Relaxed point defects in PCu3S4 (P63mc)

Each is one defect in a periodic cell, named by the atoms that it adds and removes. Nearby atoms may have rearranged, and its site needn't be the most stable one. Unless it was free, the lattice is the bulk crystal's, which may come from another functional.

One Cu vacancy (Cu35P12S48, charge -1), relaxed in r2SCAN+rVV10:
95
Lattice="0 0 -12.1276 0 -12.44 0 -10.7733 -6.22 0" pbc="T T T"
Cu -7.185 -14.657 -12.091
P -10.77 -14.516 -12.126
Cu -9.042 -11.393 -12.063
Cu -5.337 -11.372 -12.075
Cu -1.82 -11.353 -12.064
Cu -10.77 -8.352 -12.073
Cu -3.648 -8.334 -12.073
Cu -8.858 -5.129 -12.095
Cu -1.802 -5.139 -12.075
S -7.174 -8.322 -10.09
S -0.004 -8.293 -10.076
S -3.564 -2.06 -10.082
S -5.508 -5.115 -9.903
S -7.182 -14.62 -9.826
S -9.081 -11.359 -9.815
S -5.295 -11.349 -9.822
S -1.872 -11.327 -9.815
S -10.765 -8.398 -9.821
S -3.605 -8.384 -9.819
S -8.869 -5.138 -9.831
S -1.725 -5.129 -9.817
Cu -5.333 -13.51 -9.059
P -3.594 -10.356 -9.098
Cu -8.909 -7.292 -9.06
Cu -5.456 -7.241 -9.068
P -7.135 -4.171 -9.103
P -0.015 -4.151 -9.094
Cu -3.647 -4.087 -9.062
Cu -10.733 -16.532 -9.039
Cu -9.018 -13.517 -9.041
Cu -1.825 -13.484 -9.045
Cu -7.189 -10.317 -9.039
Cu -1.756 -7.286 -9.045
S -7.196 -16.581 -7.039
S -3.596 -10.358 -7.044
S -0.01 -4.143 -7.039
S -9.069 -13.53 -6.786
S -5.301 -13.527 -6.798
S -1.888 -13.522 -6.79
S -7.187 -10.269 -6.788
S -0.001 -10.265 -6.787
S -8.889 -7.308 -6.801
S -5.485 -7.306 -6.808
S -1.713 -7.308 -6.787
S -3.602 -4.043 -6.804
P -7.184 -8.291 -6.06
P -0.004 -8.292 -6.059
P -3.597 -2.076 -6.059
Cu -7.179 -14.576 -5.986
Cu -9.033 -11.374 -6.001
Cu -5.339 -11.375 -6.002
Cu -1.847 -11.369 -6.002
Cu -3.606 -8.348 -5.996
Cu -8.935 -5.162 -5.991
Cu -5.451 -5.15 -6.003
Cu -1.762 -5.15 -5.997
Cu -0.001 -2.122 -6.003
S -7.181 -8.295 -4.011
S -0.009 -8.29 -4.009
S -3.589 -2.079 -4.009
S -9.077 -11.354 -3.752
S -5.299 -11.354 -3.752
S -1.884 -11.339 -3.753
S -5.479 -5.137 -3.763
S -0.001 -2.172 -3.755
S -7.184 -14.614 -3.74
S -3.603 -8.385 -3.748
S -8.888 -5.132 -3.743
S -1.72 -5.129 -3.747
Cu -10.764 -16.528 -2.966
Cu -9.029 -13.509 -2.968
Cu -5.337 -13.508 -2.961
Cu -1.841 -13.494 -2.971
P -3.596 -10.359 -3.024
Cu -7.188 -10.308 -2.969
Cu -8.933 -7.285 -2.965
Cu -1.754 -7.285 -2.963
P -7.176 -4.151 -2.982
P -0.01 -4.146 -3.022
Cu -5.444 -7.282 -2.935
Cu -3.607 -4.089 -2.936
S -3.585 -10.356 -0.976
S -7.034 -4.234 -0.977
S -0.018 -4.157 -0.973
S -10.737 -16.491 -0.717
S -9.051 -13.547 -0.715
S -5.291 -13.527 -0.711
S -1.871 -13.501 -0.717
S -7.202 -10.293 -0.719
S -8.885 -7.321 -0.716
S -5.519 -7.266 -0.692
S -1.715 -7.316 -0.712
S -3.646 -4.025 -0.693
P -7.149 -8.298 -0.023
P -3.575 -2.098 -0.015

One P vacancy (Cu36P11S48, charge -5), loosely relaxed in r2SCAN+rVV10:
95
Lattice="0 0 -12.1276 0 -12.44 0 -10.7733 -6.22 0" pbc="T T T"
Cu -9.006 -17.583 -12.059
Cu -7.218 -14.527 -12.066
Cu -9.03 -11.446 -12.058
Cu -5.349 -11.359 -12.078
Cu -1.77 -11.359 -12.059
Cu -3.551 -8.308 -12.065
Cu -1.74 -5.225 -12.059
Cu -5.426 -5.145 -12.081
Cu -0.005 -2.108 -12.091
S -0.001 -8.307 -10.186
S -7.184 -8.3 -10.11
S -3.588 -2.078 -10.111
S -8.895 -17.533 -9.8
S -7.209 -14.636 -9.81
S -9.097 -11.385 -9.804
S -5.331 -11.372 -9.824
S -1.874 -11.312 -9.799
S -10.771 -8.361 -9.838
S -3.563 -8.414 -9.811
S -5.443 -5.152 -9.824
S -1.676 -5.16 -9.804
Cu -5.356 -13.543 -9.079
Cu -1.856 -13.474 -9.082
P -10.772 -10.37 -9.115
P -3.594 -10.37 -9.118
Cu -7.228 -10.312 -9.076
Cu -8.915 -7.254 -9.08
Cu -5.417 -7.324 -9.079
P -7.176 -4.151 -9.116
Cu -3.547 -4.089 -9.077
Cu -9.215 -13.627 -8.974
Cu -1.565 -7.397 -8.98
Cu -10.765 -16.283 -8.915
S -3.632 -10.384 -7.048
S -10.772 -10.322 -7.045
S -7.135 -4.165 -7.045
S -9.053 -13.521 -6.76
S -5.295 -13.547 -6.814
S -1.897 -13.518 -6.812
S -7.187 -10.267 -6.813
S -8.87 -7.298 -6.811
S -5.474 -7.329 -6.815
S -1.715 -7.298 -6.761
S -3.584 -4.045 -6.814
S -10.77 -16.516 -6.722
P -7.18 -8.3 -6.063
P -3.589 -2.079 -6.064
Cu -7.183 -14.596 -6.025
Cu -9.042 -11.359 -6.028
Cu -5.362 -11.399 -5.993
Cu -1.882 -11.362 -6.015
Cu -3.586 -8.376 -6.029
Cu -10.772 -8.311 -5.999
Cu -5.404 -5.184 -5.992
Cu -8.885 -5.14 -6.012
Cu -1.73 -5.138 -6.029
P -10.771 -14.512 -5.948
S -7.187 -8.303 -4.011
S -3.582 -2.085 -4.012
S -10.771 -14.5 -3.913
S -8.863 -17.553 -3.775
S -7.164 -14.638 -3.789
S -9.08 -11.332 -3.79
S -1.905 -11.333 -3.776
S -10.77 -8.357 -3.753
S -3.608 -8.419 -3.792
S -1.691 -5.114 -3.791
S -5.325 -11.38 -3.748
S -5.445 -5.163 -3.747
Cu -5.348 -13.532 -2.953
Cu -1.842 -13.468 -2.966
P -3.602 -10.365 -3.008
Cu -7.201 -10.328 -2.954
Cu -5.423 -7.313 -2.952
Cu -8.927 -7.248 -2.964
P -7.17 -4.145 -3.006
Cu -3.57 -4.111 -2.954
P -0.001 -4.141 -3.018
Cu -8.94 -13.452 -2.905
Cu 0 -10.36 -2.884
Cu -1.83 -7.238 -2.912
S -7.183 -16.585 -0.977
S -3.592 -10.362 -0.98
S -0.001 -4.136 -0.988
S -8.963 -13.475 -0.728
S -5.316 -13.532 -0.701
S -1.889 -13.489 -0.715
S -7.224 -10.288 -0.705
S 0 -10.341 -0.706
S -8.889 -7.274 -0.714
S -5.457 -7.318 -0.702
S -1.813 -7.251 -0.734
S -3.548 -4.07 -0.704
P -7.187 -8.297 -0.056
P -3.589 -2.077 -0.058

One P vacancy (Cu36P11S48, charge -3), loosely relaxed in r2SCAN+rVV10:
95
Lattice="0 0 -12.1276 0 -12.44 0 -10.7733 -6.22 0" pbc="T T T"
Cu -8.996 -17.593 -12.063
Cu -7.2 -14.507 -12.064
Cu -8.992 -11.426 -12.077
Cu -5.321 -11.374 -12.078
Cu -1.78 -11.375 -12.073
Cu -10.767 -8.32 -12.082
Cu -3.573 -8.282 -12.068
Cu -5.466 -5.153 -12.079
Cu -1.793 -5.221 -12.083
S -0.008 -8.23 -10.424
S -3.604 -14.519 -10.081
S -7.166 -8.281 -10.081
S -8.915 -17.527 -9.808
S -7.262 -14.605 -9.801
S -9.097 -11.369 -9.803
S -5.303 -11.345 -9.825
S -1.86 -11.306 -9.808
S -3.505 -8.39 -9.804
S -1.666 -5.17 -9.806
S -5.479 -5.125 -9.825
S -0.004 -2.15 -9.828
P -7.199 -16.576 -9.1
Cu -10.745 -16.174 -9.077
Cu -5.383 -13.53 -9.077
Cu -1.855 -13.471 -9.077
P -10.77 -10.365 -9.103
P -3.575 -10.363 -9.106
Cu -7.219 -10.302 -9.067
Cu -8.927 -7.252 -9.077
Cu -5.376 -7.313 -9.076
Cu -3.544 -4.106 -9.07
Cu -9.338 -13.706 -8.981
Cu -1.414 -7.487 -8.955
S -3.623 -10.367 -7.043
S -7.152 -4.146 -7.039
S 0 -4.106 -7.035
S -9.065 -13.513 -6.76
S -5.296 -13.541 -6.807
S -1.896 -13.514 -6.807
S -7.188 -10.267 -6.802
S -0.002 -10.246 -6.819
S -8.878 -7.295 -6.807
S -5.474 -7.322 -6.806
S -3.585 -4.049 -6.803
S -1.713 -7.291 -6.744
P -7.185 -8.297 -6.065
P -3.589 -2.078 -6.065
Cu -8.928 -17.563 -6.044
Cu -7.186 -14.576 -6
Cu -9.041 -11.356 -5.992
Cu -5.354 -11.392 -5.994
Cu -1.85 -11.345 -6.04
Cu -3.591 -8.361 -5.995
P 0 -8.291 -5.982
Cu -5.418 -5.174 -5.996
Cu -1.731 -5.13 -5.986
Cu -0.001 -2.09 -5.987
S -7.185 -8.307 -4.013
S -3.588 -2.084 -4.011
S -10.767 -14.555 -3.947
S -7.19 -14.618 -3.759
S -1.911 -11.349 -3.797
S -3.579 -8.398 -3.754
S -8.858 -5.138 -3.803
S -9.083 -11.353 -3.749
S -5.314 -11.365 -3.746
S -5.463 -5.147 -3.746
S -1.692 -5.138 -3.744
S 0.001 -2.151 -3.741
Cu -5.346 -13.524 -2.962
Cu -1.847 -13.479 -2.958
P -3.591 -10.371 -3.012
Cu -7.198 -10.323 -2.954
Cu -8.922 -7.264 -2.959
Cu -5.428 -7.307 -2.965
P -7.182 -4.149 -3.013
Cu -3.578 -4.103 -2.956
P 0.001 -4.142 -2.998
Cu -10.754 -16.657 -2.921
Cu -9.01 -13.518 -2.87
Cu -1.745 -7.301 -2.873
S -7.201 -16.581 -0.977
S -3.582 -10.364 -0.977
S -0.005 -4.132 -0.964
S -8.982 -13.479 -0.688
S -5.311 -13.54 -0.709
S -1.901 -13.51 -0.706
S -0.001 -10.395 -0.747
S -7.194 -10.286 -0.702
S -8.866 -7.286 -0.707
S -5.457 -7.314 -0.712
S -1.774 -7.28 -0.691
S -3.588 -4.075 -0.704
P -7.175 -8.304 -0.022
P -3.591 -2.088 -0.023

One P vacancy (Cu36P11S48, charge -1), relaxed in r2SCAN+rVV10:
95
Lattice="0 0 -12.1276 0 -12.44 0 -10.7733 -6.22 0" pbc="T T T"
Cu -8.993 -17.629 -12.072
Cu -7.186 -14.493 -12.071
Cu -8.951 -11.42 -12.089
Cu -5.307 -11.369 -12.061
Cu -1.768 -11.41 -12.078
Cu -10.77 -8.374 -12.067
P -7.18 -8.297 -12.122
Cu -3.588 -8.271 -12.071
Cu -1.821 -5.201 -12.089
Cu -5.461 -5.147 -12.061
P -3.589 -2.076 -12.123
S 0.001 -8.299 -10.64
S -7.183 -8.306 -10.058
S -3.588 -2.088 -10.059
S -8.93 -17.519 -9.803
S -7.255 -14.611 -9.806
S -9.103 -11.44 -9.815
S -5.282 -11.352 -9.812
S -1.842 -11.298 -9.806
S -3.517 -8.389 -9.807
S -1.672 -5.222 -9.814
S -5.491 -5.132 -9.813
S 0.001 -2.21 -9.82
P -7.201 -16.578 -9.089
Cu -9.417 -13.753 -9.074
Cu -5.375 -13.536 -9.065
Cu -1.836 -13.468 -9.062
Cu -7.235 -10.351 -9.063
P -3.573 -10.358 -9.092
Cu 0 -9.85 -9.075
Cu -1.359 -7.533 -9.075
Cu -5.395 -7.317 -9.065
Cu -8.938 -7.248 -9.062
P -0.001 -4.181 -9.089
Cu -3.539 -4.133 -9.062
S -3.597 -10.375 -7.032
S -7.174 -4.155 -7.03
S 0 -4.126 -7.029
S -10.771 -16.474 -6.825
S -9.064 -13.53 -6.812
S -5.298 -13.537 -6.795
S -1.891 -13.51 -6.791
S -7.188 -10.271 -6.795
S -8.879 -7.29 -6.791
S -5.473 -7.317 -6.796
S -1.707 -7.311 -6.812
S -3.585 -4.052 -6.795
P -10.771 -14.505 -6.053
P -7.182 -8.297 -6.063
P -3.589 -2.077 -6.063
Cu -8.948 -17.568 -5.986
Cu -7.189 -14.578 -5.995
Cu -9.033 -11.381 -5.992
Cu -5.344 -11.383 -5.992
Cu -1.823 -11.349 -5.986
Cu -3.584 -8.358 -5.997
Cu -5.426 -5.165 -5.992
Cu -1.739 -5.163 -5.993
Cu 0.001 -2.101 -5.992
S -7.187 -8.29 -4.008
S 0 -8.276 -4.012
S -3.585 -2.071 -4.008
S -3.583 -8.39 -3.75
S -8.91 -17.539 -3.734
S -7.19 -14.61 -3.749
S -9.069 -11.355 -3.745
S -5.297 -11.353 -3.741
S -1.862 -11.318 -3.733
S -10.772 -8.382 -3.741
S -5.478 -5.134 -3.741
S -1.704 -5.135 -3.746
P -7.183 -16.579 -2.999
Cu -5.34 -13.515 -2.962
Cu -1.843 -13.478 -2.966
P -3.59 -10.359 -2.999
Cu -7.186 -10.304 -2.958
Cu -8.928 -7.258 -2.966
Cu -5.433 -7.297 -2.962
Cu -3.586 -4.085 -2.96
P 0 -4.146 -3.004
Cu -9.036 -13.516 -2.893
Cu -1.737 -7.295 -2.896
Cu -10.77 -16.466 -2.844
S -7.189 -16.575 -0.962
S -3.579 -10.356 -0.963
S 0.001 -4.169 -0.97
S -10.768 -16.579 -0.664
S -8.954 -13.468 -0.717
S -5.295 -13.531 -0.705
S -7.168 -10.264 -0.704
S -8.886 -7.309 -0.706
S -5.476 -7.31 -0.707
S -1.817 -7.249 -0.719
S -3.601 -4.044 -0.707
S -1.881 -1.091 -0.705

One interstitial S atom (Cu36P12S49, charge -2), loosely relaxed in r2SCAN+rVV10:
97
Lattice="0 0 -12.1276 0 -12.44 0 -10.7733 -6.22 0" pbc="T T T"
Cu -1.872 -11.359 -12.117
Cu -8.897 -5.138 -12.117
Cu 0.001 -2.173 -12.112
Cu -7.144 -14.527 -12.035
Cu -9.012 -11.43 -12.027
Cu -5.403 -11.362 -12.036
Cu -3.63 -8.311 -12.035
Cu -1.76 -5.21 -12.026
Cu -5.368 -5.144 -12.037
S -7.153 -8.312 -10.094
S 0 -8.268 -10.091
S -3.619 -2.092 -10.092
S -1.889 -11.354 -9.855
S -10.772 -8.397 -9.853
S -8.884 -5.135 -9.855
S -7.187 -14.599 -9.802
S -9.053 -11.356 -9.797
S -5.306 -11.364 -9.801
S -3.587 -8.381 -9.802
S -5.469 -5.144 -9.801
S -1.721 -5.137 -9.797
P -7.185 -16.587 -9.079
P -3.589 -10.368 -9.079
Cu 0.001 -10.295 -9.123
Cu -8.908 -7.301 -9.116
P -0.001 -4.144 -9.075
Cu -1.863 -1.081 -9.117
Cu -9.025 -13.502 -9.021
Cu -5.345 -13.507 -9.017
Cu -7.176 -10.311 -9.018
Cu -5.429 -7.288 -9.017
Cu -1.749 -7.283 -9.021
Cu -3.599 -4.093 -9.018
S -3.513 -10.411 -7.021
S -7.262 -4.192 -7.02
S -0.001 -4.056 -7.015
S -2.049 -13.616 -6.9
S -0.001 -10.079 -6.907
S -8.726 -7.396 -6.901
S -5.389 -13.547 -6.769
S -9.034 -13.446 -6.77
S -7.124 -10.336 -6.771
S -5.382 -7.327 -6.769
S -1.738 -7.227 -6.77
S -3.649 -4.115 -6.772
P -7.109 -8.338 -6.125
P 0.001 -8.209 -6.123
P -3.664 -2.119 -6.121
Cu -7.226 -14.617 -5.972
Cu -5.278 -11.391 -5.977
Cu -9.042 -11.321 -5.975
Cu -3.547 -8.397 -5.972
Cu -5.495 -5.171 -5.977
Cu -1.732 -5.103 -5.975
Cu -0.003 -2.068 -5.956
Cu -8.99 -17.601 -5.938
Cu -1.785 -11.385 -5.937
S -10.771 -6.222 -4.898
S -7.224 -8.271 -4.064
S 0 -8.343 -4.061
S -3.549 -2.052 -4.059
S -7.089 -14.543 -3.722
S -9.046 -11.476 -3.725
S -5.416 -11.308 -3.723
S -2.106 -11.231 -3.678
S -3.685 -8.323 -3.721
S -1.729 -5.256 -3.725
S -5.359 -5.087 -3.724
S -8.668 -5.009 -3.679
S -0.003 -2.432 -3.696
Cu -9.026 -13.611 -2.986
Cu -5.248 -13.45 -2.991
Cu -0.002 -10.358 -3.026
Cu -7.281 -10.258 -2.987
P -3.756 -10.276 -2.962
Cu -1.749 -7.391 -2.985
Cu -8.977 -7.273 -3.025
Cu -5.527 -7.23 -2.991
P -0.001 -4.339 -2.963
P -7.018 -4.055 -2.961
Cu -3.493 -4.04 -2.986
Cu -1.799 -1.051 -3.02
S -3.678 -10.32 -0.899
S 0 -4.247 -0.9
S -7.093 -4.098 -0.897
S -10.772 -16.502 -0.759
S -8.905 -7.302 -0.759
S -1.867 -1.084 -0.757
S -9.059 -13.561 -0.738
S -5.271 -13.503 -0.74
S -7.222 -10.257 -0.74
S -5.501 -7.284 -0.742
S -1.716 -7.342 -0.737
S -3.55 -4.037 -0.74
P -7.197 -8.285 -0.015
P 0 -8.311 -0.014
P -3.576 -2.066 -0.013

One interstitial Cu atom (Cu37P12S48, charge +1), relaxed in r2SCAN+rVV10:
97
Lattice="0 0 -12.1276 0 -12.44 0 -10.7733 -6.22 0" pbc="T T T"
Cu -1.846 -11.381 -12.089
Cu -8.928 -5.16 -12.088
Cu -0.001 -2.129 -12.09
Cu -7.174 -14.568 -12.046
Cu -9.03 -11.384 -12.047
Cu -5.345 -11.368 -12.046
Cu -3.601 -8.349 -12.044
Cu -1.744 -5.163 -12.047
Cu -5.429 -5.149 -12.046
S -7.179 -8.298 -10.08
S 0 -8.291 -10.08
S -3.593 -2.077 -10.08
S -7.18 -14.61 -9.804
S -9.065 -11.357 -9.804
S -5.302 -11.352 -9.804
S -1.89 -11.351 -9.834
S -3.593 -8.391 -9.802
S -8.883 -5.132 -9.833
S -5.473 -5.133 -9.803
S -1.709 -5.138 -9.805
S 0.001 -2.182 -9.838
P -3.592 -10.367 -9.095
Cu 0 -10.312 -9.079
Cu -8.936 -7.286 -9.08
P -0.001 -4.15 -9.097
P -7.181 -4.146 -9.095
Cu -1.836 -1.066 -9.08
Cu -9.029 -13.511 -9.034
Cu -5.333 -13.505 -9.034
Cu -7.186 -10.303 -9.031
Cu -5.441 -7.286 -9.033
Cu -1.744 -7.291 -9.032
Cu -3.588 -4.083 -9.032
S -3.601 -10.362 -7.038
S 0.001 -4.159 -7.042
S -7.172 -4.142 -7.039
S -10.771 -16.47 -6.831
S -9.062 -13.528 -6.783
S -5.297 -13.525 -6.783
S -7.185 -10.271 -6.782
S -8.876 -7.317 -6.831
S -5.476 -7.305 -6.782
S -1.71 -7.31 -6.781
S -3.588 -4.05 -6.783
S -1.9 -1.099 -6.83
P -10.772 -14.498 -6.062
P -7.171 -8.302 -6.064
P -3.605 -2.083 -6.06
Cu -7.181 -14.575 -5.993
Cu -9.026 -11.375 -5.989
Cu -5.338 -11.374 -5.991
Cu -1.83 -11.381 -6.048
Cu -3.593 -8.355 -5.994
Cu -8.938 -5.16 -6.049
Cu -5.434 -5.154 -5.99
Cu -1.746 -5.155 -5.991
Cu -0.001 -2.126 -6.049
Cu -10.766 -6.228 -4.662
S -3.585 -14.505 -4.012
S -7.19 -8.289 -4.016
S -0.004 -8.309 -4.013
S -1.927 -11.328 -3.771
S -10.772 -8.45 -3.775
S -8.844 -5.109 -3.771
S -7.162 -14.591 -3.747
S -9.057 -11.391 -3.742
S -5.336 -11.344 -3.744
S -3.614 -8.372 -3.748
S -1.716 -5.168 -3.744
S -5.437 -5.124 -3.742
Cu -10.769 -16.571 -2.996
Cu -9.028 -13.547 -2.965
Cu -5.318 -13.49 -2.965
Cu -7.215 -10.285 -2.961
P -3.669 -10.326 -3.003
Cu -8.965 -7.266 -3.007
Cu -5.461 -7.273 -2.966
Cu -1.752 -7.32 -2.965
P 0.001 -4.239 -3.003
P -7.103 -4.105 -3.003
Cu -3.556 -4.064 -2.962
Cu -1.804 -1.048 -3.009
S -7.164 -16.573 -0.966
S -3.612 -10.353 -0.966
S 0 -4.166 -0.967
S -9.063 -13.533 -0.717
S -5.295 -13.521 -0.717
S -7.192 -10.268 -0.716
S 0 -10.274 -0.732
S -8.891 -7.308 -0.74
S -5.478 -7.302 -0.718
S -1.711 -7.314 -0.715
S -3.583 -4.048 -0.718
S -1.883 -1.089 -0.74
P -7.183 -8.294 0.001
P 0 -8.298 -0.001
P -3.591 -2.075 0

S in place of one Cu atom (Cu35P12S49, charge +1), loosely relaxed in r2SCAN+rVV10:
96
Lattice="0 0 -12.1276 0 -12.44 0 -10.7733 -6.22 0" pbc="T T T"
Cu -8.831 -17.508 -12.116
Cu -7.186 -14.69 -12.119
Cu -9.051 -11.423 -12.064
Cu -5.347 -11.391 -12.093
Cu -1.813 -11.337 -12.057
Cu -3.573 -8.413 -12.113
Cu -10.754 -8.322 -12.088
Cu -1.705 -5.125 -12.099
S -5.149 -5.419 -11.209
S -10.769 -14.524 -10.087
S -3.63 -14.517 -10.116
S -7.197 -8.263 -10.119
S -8.876 -17.563 -9.85
S -7.187 -14.603 -9.854
S -3.566 -8.418 -9.861
S -1.89 -11.392 -9.815
S -9.05 -11.342 -9.822
S -5.308 -11.335 -9.842
S -1.673 -5.14 -9.849
S -0.01 -2.178 -9.842
S -5.402 -5.134 -9.298
Cu -9.038 -13.493 -9.06
Cu -5.354 -13.477 -9.06
P -10.754 -10.364 -9.097
P -3.589 -10.382 -9.107
Cu -7.177 -10.259 -9.064
Cu -0.018 -10.322 -9.065
Cu -8.961 -7.276 -9.064
Cu -1.742 -7.289 -9.051
Cu -1.882 -1.117 -9.052
P -7.326 -16.483 -8.973
Cu -5.426 -7.446 -9
Cu -3.415 -3.981 -8.97
S -3.614 -10.35 -7.062
S -0.014 -4.121 -7.049
S -7.265 -16.524 -6.941
S -9.085 -13.504 -6.81
S -5.305 -13.512 -6.807
S -1.895 -13.506 -6.798
S -7.194 -10.267 -6.813
S -0.033 -10.253 -6.815
S -8.903 -7.289 -6.812
S -5.488 -7.332 -6.758
S -1.72 -7.297 -6.801
S -3.577 -4.027 -6.741
P -3.598 -14.473 -6.054
P -7.226 -8.309 -6.068
P -0.01 -8.282 -6.076
Cu -5.462 -5.148 -6.061
Cu -9.003 -17.595 -5.984
Cu -7.196 -14.492 -5.978
Cu -9.043 -11.357 -6.023
Cu -5.348 -11.362 -6.011
Cu -1.872 -11.351 -6.023
Cu -3.589 -8.35 -5.991
Cu -1.735 -5.16 -5.987
Cu -0.009 -2.101 -6.007
S -3.589 -14.48 -4.01
S -7.233 -8.316 -4.025
S -0.008 -8.278 -4.031
S -8.938 -17.563 -3.756
S -7.194 -14.576 -3.754
S -9.088 -11.352 -3.78
S -5.307 -11.352 -3.768
S -1.89 -11.329 -3.78
S -5.517 -5.119 -3.829
S -0.014 -2.163 -3.765
S -3.606 -8.376 -3.75
S -1.722 -5.133 -3.744
P -7.23 -16.559 -3.065
Cu -9.041 -13.493 -2.983
Cu -5.341 -13.5 -2.97
Cu -1.83 -13.466 -2.982
P -3.602 -10.366 -3.048
Cu -7.202 -10.335 -2.991
Cu -0.026 -10.277 -2.977
Cu -8.956 -7.272 -2.97
Cu -5.493 -7.263 -3.046
Cu -1.753 -7.284 -2.977
Cu -3.654 -4.079 -3.03
P -0.005 -4.138 -3.041
S -7.028 -4.232 -1.066
S -3.583 -10.418 -1.003
S -10.736 -10.341 -0.994
S -5.491 -7.501 -0.84
S -3.469 -3.953 -0.821
S -10.743 -16.486 -0.728
S -9.044 -13.556 -0.733
S -5.295 -13.546 -0.726
S -1.846 -13.47 -0.727
S -7.218 -10.338 -0.738
S -8.865 -7.286 -0.727
S -1.696 -7.301 -0.727
P -7.192 -8.36 -0.056
P -3.546 -2.047 -0.056
P -10.761 -14.514 -0.011

Cu in place of one P atom (Cu37P11S48, charge -4), loosely relaxed in r2SCAN+rVV10:
96
Lattice="0 0 -12.1276 0 -12.44 0 -10.7733 -6.22 0" pbc="T T T"
Cu -8.964 -17.604 -12.05
Cu -5.348 -11.361 -12.072
Cu -1.806 -11.384 -12.051
Cu -5.426 -5.146 -12.07
Cu -0.006 -2.122 -12.084
Cu -7.166 -14.576 -12.048
Cu -9.03 -11.395 -12.048
Cu -3.602 -8.356 -12.049
Cu -1.738 -5.173 -12.044
S -7.184 -8.292 -10.107
S -3.585 -2.071 -10.108
S -0.002 -8.278 -10.009
S -8.902 -17.538 -9.804
S -7.203 -14.628 -9.807
S -9.079 -11.369 -9.806
S -5.317 -11.368 -9.825
S -1.865 -11.317 -9.803
S -10.77 -8.37 -9.837
S -3.569 -8.41 -9.81
S -5.452 -5.148 -9.821
S -1.689 -5.149 -9.804
Cu -5.348 -13.531 -9.076
Cu -1.847 -13.477 -9.077
P -10.77 -10.371 -9.114
P -3.588 -10.37 -9.113
Cu -7.201 -10.302 -9.073
Cu -8.921 -7.257 -9.076
Cu -5.421 -7.315 -9.075
P -7.181 -4.15 -9.113
Cu -3.566 -4.08 -9.072
Cu -10.771 -16.384 -8.92
Cu -9.115 -13.561 -8.947
Cu -1.663 -7.338 -8.945
S -3.618 -10.377 -7.048
S -10.769 -10.334 -7.049
S -7.149 -4.157 -7.047
S -5.29 -13.535 -6.816
S -1.89 -13.526 -6.815
S -7.184 -10.269 -6.814
S -8.877 -7.305 -6.814
S -5.476 -7.319 -6.816
S -3.586 -4.05 -6.813
S -10.769 -16.518 -6.711
S -9.047 -13.522 -6.727
S -1.718 -7.298 -6.725
P -7.18 -8.301 -6.068
P -3.589 -2.081 -6.067
Cu -7.159 -14.592 -6.022
P -10.77 -14.516 -5.961
Cu -9.038 -11.351 -6.021
Cu -5.351 -11.389 -5.995
Cu -1.881 -11.378 -6.017
Cu -3.604 -8.373 -6.026
Cu -10.771 -8.323 -6
Cu -8.884 -5.156 -6.015
Cu -5.417 -5.173 -5.995
Cu -1.729 -5.125 -6.022
S -7.185 -8.303 -4.017
S -3.584 -2.085 -4.016
S -10.769 -14.499 -3.916
S -7.156 -14.644 -3.784
S -9.075 -11.334 -3.784
S -1.909 -11.343 -3.777
S -10.77 -8.363 -3.751
S -3.615 -8.424 -3.789
S -8.858 -5.124 -3.776
S -1.694 -5.114 -3.784
S -5.326 -11.38 -3.749
S -5.443 -5.162 -3.748
Cu -5.343 -13.527 -2.958
Cu -1.843 -13.479 -2.972
P -10.772 -10.365 -3.026
P -3.603 -10.37 -3.016
Cu -7.195 -10.322 -2.957
Cu -8.925 -7.259 -2.969
Cu -5.427 -7.31 -2.956
P -7.166 -4.152 -3.016
Cu -3.575 -4.104 -2.955
Cu -10.771 -16.579 -2.932
Cu -8.946 -13.466 -2.933
Cu -1.824 -7.25 -2.945
S -3.589 -10.374 -0.98
S -7.183 -4.156 -0.98
S 0 -4.144 -0.99
S -1.918 -7.199 -0.753
S -10.771 -16.65 -0.738
S -5.299 -13.526 -0.708
S -1.887 -13.51 -0.721
S -8.865 -13.432 -0.741
S -7.207 -10.278 -0.71
S -8.891 -7.294 -0.718
S -5.473 -7.31 -0.707
S -3.566 -4.06 -0.708
Cu -0.013 -8.237 -0.144
P -7.186 -8.294 -0.048
P -3.589 -2.076 -0.049
